Relaxed surfaces of Li2BPt2 (P4/mbm)

Miller indices refer to the conventional cell with roughly a = 5.5 Å, c = 4.2 Å. A slab's termination, or an adsorbate's site, needn't be the most stable one. Unless it was free, the lattice is the bulk crystal's, which may come from another functional.

A (001) slab (6 B, 12 Li and 12 Pt atoms), relaxed in r2SCAN:
30
Lattice="5.5801 0 0 0 5.5801 0 0 0 27.2927" pbc="T T F"
Li 5.099 2.005 7.343
Li 3.271 4.795 7.343
B 5.553 0.052 9.289
Pt 3.695 0.962 9.269
B 2.817 2.842 9.289
Pt 4.676 3.752 9.269
Pt 0.975 1.889 9.356
Pt 1.815 4.679 9.356
Li 4.677 1.884 11.435
Li 3.693 4.674 11.435
Li 1.868 0.862 11.488
Li 0.922 3.652 11.488
B 0 0 13.646
Pt 3.714 0.925 13.638
B 2.79 2.79 13.646
Pt 4.657 3.715 13.638
Pt 0.924 1.865 13.655
Pt 1.867 4.655 13.655
Li 4.658 1.928 15.805
Li 3.712 4.718 15.805
Li 1.887 0.906 15.857
Li 0.903 3.696 15.857
Pt 3.765 0.901 17.936
Pt 4.605 3.691 17.936
Pt 0.905 1.828 18.024
B 2.763 2.738 18.003
Pt 1.885 4.618 18.024
B 0.027 5.528 18.003
Li 2.309 0.785 19.95
Li 0.481 3.575 19.95

A (201) slab (10 B, 20 Li and 20 Pt atoms), relaxed in r2SCAN:
50
Lattice="5.5801 0 0 0 10.3485 0 0 0 25.1736" pbc="T T F"
Li 4.022 3.812 6.955
Li 4.348 8.986 6.955
Pt 4.43 1.225 7.407
Pt 3.94 6.399 7.407
B 2.738 0.582 8.085
Li 1.36 2.664 8.084
B 0.052 5.756 8.085
Li 1.43 7.838 8.084
Pt 0.871 0.022 8.668
Pt 1.919 5.196 8.668
Pt 4.709 4.516 9.494
Pt 3.661 9.69 9.494
Li 4.689 1.85 9.738
Li 3.681 7.024 9.738
B 2.835 4.056 10.221
B 5.535 9.23 10.221
Li 1.838 1.141 10.7
Li 0.952 6.315 10.7
Pt 0.985 3.526 11.021
Pt 1.805 8.701 11.021
Pt 3.729 3.002 11.814
Pt 4.641 8.176 11.814
Li 3.86 0.247 12.034
Li 4.51 5.421 12.034
B 0 2.496 12.587
B 2.79 7.67 12.587
Li 1.72 4.745 13.14
Li 1.07 9.919 13.14
Pt 1.851 1.99 13.359
Pt 0.939 7.164 13.359
Pt 4.595 1.465 14.152
Pt 3.775 6.64 14.152
Li 3.742 3.851 14.474
Li 4.628 9.025 14.474
B 2.745 0.936 14.952
B 0.045 6.11 14.952
Li 0.891 3.141 15.436
Li 1.899 8.316 15.436
Pt 0.871 0.476 15.68
Pt 1.919 5.65 15.68
Pt 4.709 4.97 16.506
Pt 3.661 10.144 16.506
Li 4.22 2.328 17.089
B 2.843 4.41 17.089
Li 4.15 7.502 17.089
B 5.528 9.584 17.089
Pt 1.15 3.767 17.766
Pt 1.64 8.941 17.766
Li 1.558 1.18 18.219
Li 1.232 6.354 18.219

A (111) slab (8 B, 16 Li and 16 Pt atoms), relaxed in r2SCAN with the first 18 atoms held:
40
Lattice="7.08 0 0 2.682 6.5523 0 0 0 25.4644" pbc="T T F"
Li 7.311 0.988 10.53
B 3.057 2.052 10.53
Li 5.883 3.116 10.53
B 7.938 5.328 10.53
Pt 4.528 0.663 11.024
Li 5.112 5.807 11.479
Pt 3.785 3.344 11.992
Pt 2.329 5.512 11.992
Li 8.082 3.049 12.505
Pt 5.984 1.64 12.96
B 0.375 0.252 13.454
Li 3.201 1.315 13.454
B 5.256 3.528 13.454
Li 7.311 5.74 13.454
Pt 4.528 5.416 13.949
Li 2.43 4.007 14.404
Pt 1.103 1.544 14.917
Pt 6.727 3.712 14.917
Li 3.078 2.794 7.515
Li 8.633 5.066 7.515
Pt 4.218 5.207 7.48
B 0.639 0.515 7.766
B 5.599 3.672 7.766
Pt 7.09 2.383 8.218
Li 4.997 0.978 8.434
Pt 2.301 0.802 9.064
Pt 6.495 5.102 9.064
Li 3.601 4.793 9.683
Pt 1.561 3.424 10.07
Li 5.474 1.298 15.549
Pt 5.942 6.364 15.894
B 2.611 1.767 16.358
Li 4.658 3.993 16.388
B 7.505 5.023 16.358
Li 3.261 6.075 16.388
Pt 1.965 3.695 16.801
Pt 4.108 1.982 17.649
Li 6.966 2.3 17.591
Pt 8.271 6.327 17.649
Li 5.86 6.31 18.559

A (221) slab (12 B, 24 Li and 24 Pt atoms), relaxed in r2SCAN with the first 22 atoms held:
60
Lattice="7.8914 0 0 3.9457 9.5667 0 0 0 25.0034" pbc="T T F"
Li 4.638 7.126 10.704
Li 7.2 7.126 10.704
Pt 5.919 4.602 10.995
Li 5.919 2.057 11.335
B 3.946 4.327 11.603
B 7.891 4.327 11.603
Pt 8.559 9.111 11.603
Pt 11.17 9.111 11.603
Li 9.864 6.597 11.871
Pt 1.973 4.052 12.211
Li 0.692 1.529 12.502
Li 3.254 1.529 12.502
Pt 5.919 8.572 12.792
Li 5.919 6.027 13.132
Pt 4.613 3.513 13.4
Pt 7.224 3.513 13.4
B 3.946 8.297 13.4
B 7.891 8.297 13.4
Li 5.919 1 13.669
Pt 9.864 8.022 14.008
Li 3.254 5.498 14.299
Li 8.583 5.498 14.299
Li 11.01 8.756 7.297
Li 2.139 3.709 7.367
Pt 9.858 6.308 7.711
Li 6.51 8.323 7.849
Pt 0.731 1.193 8.143
Pt 3.36 1.291 8.144
B 7.802 6.099 8.083
B 4.008 6.194 8.065
Li 7.21 3.249 8.47
Pt 5.896 5.837 8.671
Li 4.676 3.227 8.913
Pt 5.959 0.79 9.205
Li 9.673 7.866 9.527
B 7.905 0.386 9.811
B 3.99 0.46 9.831
Pt 8.505 5.129 9.805
Pt 3.321 5.169 9.812
Li 1.962 2.692 9.92
Pt 2.004 0.053 10.43
Pt 1.941 3.004 14.573
Li 1.984 0.366 15.084
B 7.847 2.597 15.172
B 3.932 2.671 15.192
Pt 4.571 7.455 15.192
Pt 7.278 7.495 15.199
Li 6.11 4.758 15.476
Pt 5.878 2.267 15.798
Li 11.106 9.397 16.09
Pt 9.887 6.787 16.333
Li 8.573 9.375 16.533
Pt 8.477 1.766 16.86
Pt 3.215 1.864 16.86
B 3.884 6.429 16.939
B 7.981 6.525 16.92
Li 9.272 4.301 17.155
Pt 5.924 6.316 17.293
Li 5.752 8.914 17.636
Li 4.773 3.868 17.707
